Relaxed structures: Pnma YScO3(001) on F-43m GaAs(110)

1 cell of YScO3(001) on 2 of GaAs(110), with [100] along [001]; the film is strained by +1.3% and −1.1% in the plane and +0.1% along its normal. The learned potential PET-MAD placed the film on the substrate, for up to three pairs of terminations. DFT then relaxed up to 6 Å on each side of the interface, with the rest of the substrate held and the rest of the film rigid, and the same atoms of each slab alone.

The strained slab of Pnma YScO3(001) alone (42 O, 14 Sc and 14 Y atoms), relaxed in r2SCAN+rVV10:
70
Lattice="0 5.6497 0 -7.9899 0 0 0 0 32" pbc="T T F"
O -7.769 1.161 7.11
O -4.153 1.16 7.111
O -1.967 5.063 7.379
Y -5.961 2.12 7.828
Y -1.965 1.661 7.887
Sc -3.915 4.951 7.896
Sc -0.019 4.952 7.896
O -5.962 4.398 8.178
O -3.404 3.125 8.961
O -0.529 3.128 8.96
O -3.509 0.181 9.639
O -0.433 0.187 9.634
O -5.962 1.604 9.91
Y -1.967 4.407 10.432
Sc -7.978 1.968 10.592
Sc -3.944 1.967 10.594
Y -5.958 5.115 10.702
O -1.966 2.253 11.285
O -7.373 3.654 11.633
O -4.548 3.653 11.634
O -7.415 0.829 12.254
O -4.516 0.83 12.255
O -1.965 5.074 12.59
Y -5.964 2.27 13.18
Sc -7.956 4.753 13.291
Sc -3.962 4.753 13.29
Y -1.96 1.585 13.4
O -5.96 4.436 13.989
O -3.41 3.026 14.328
O -0.511 3.029 14.328
O -3.41 0.201 14.964
O -0.511 0.203 14.963
O -5.96 1.612 15.302
Y -1.959 4.409 15.891
Sc -7.958 1.926 16
Sc -3.962 1.928 16.001
Y -5.964 5.095 16.109
O -1.966 2.247 16.701
O -7.416 3.653 17.037
O -4.516 3.654 17.037
O -7.415 0.829 17.675
O -4.516 0.83 17.675
O -1.965 5.074 18.01
Y -5.964 2.27 18.601
Sc -7.956 4.753 18.712
Sc -3.962 4.753 18.711
Y -1.96 1.585 18.82
O -5.96 4.436 19.41
O -3.41 3.026 19.748
O -0.511 3.029 19.749
O -3.37 0.201 20.358
O -0.554 0.203 20.36
O -5.959 1.6 20.709
Y -1.962 4.394 21.298
Sc -7.936 1.888 21.407
Sc -3.981 1.887 21.405
Y -5.962 5.094 21.579
O -1.964 2.252 22.082
O -7.497 3.664 22.377
O -4.433 3.657 22.379
O -7.394 0.73 23.03
O -4.523 0.724 23.027
O -1.964 5.111 23.841
Y -5.954 2.184 24.092
Sc -7.903 4.548 24.123
Sc -4.011 4.547 24.119
Y -1.962 1.738 24.166
O -5.958 4.448 24.639
O -3.774 2.683 24.896
O -0.147 2.684 24.897
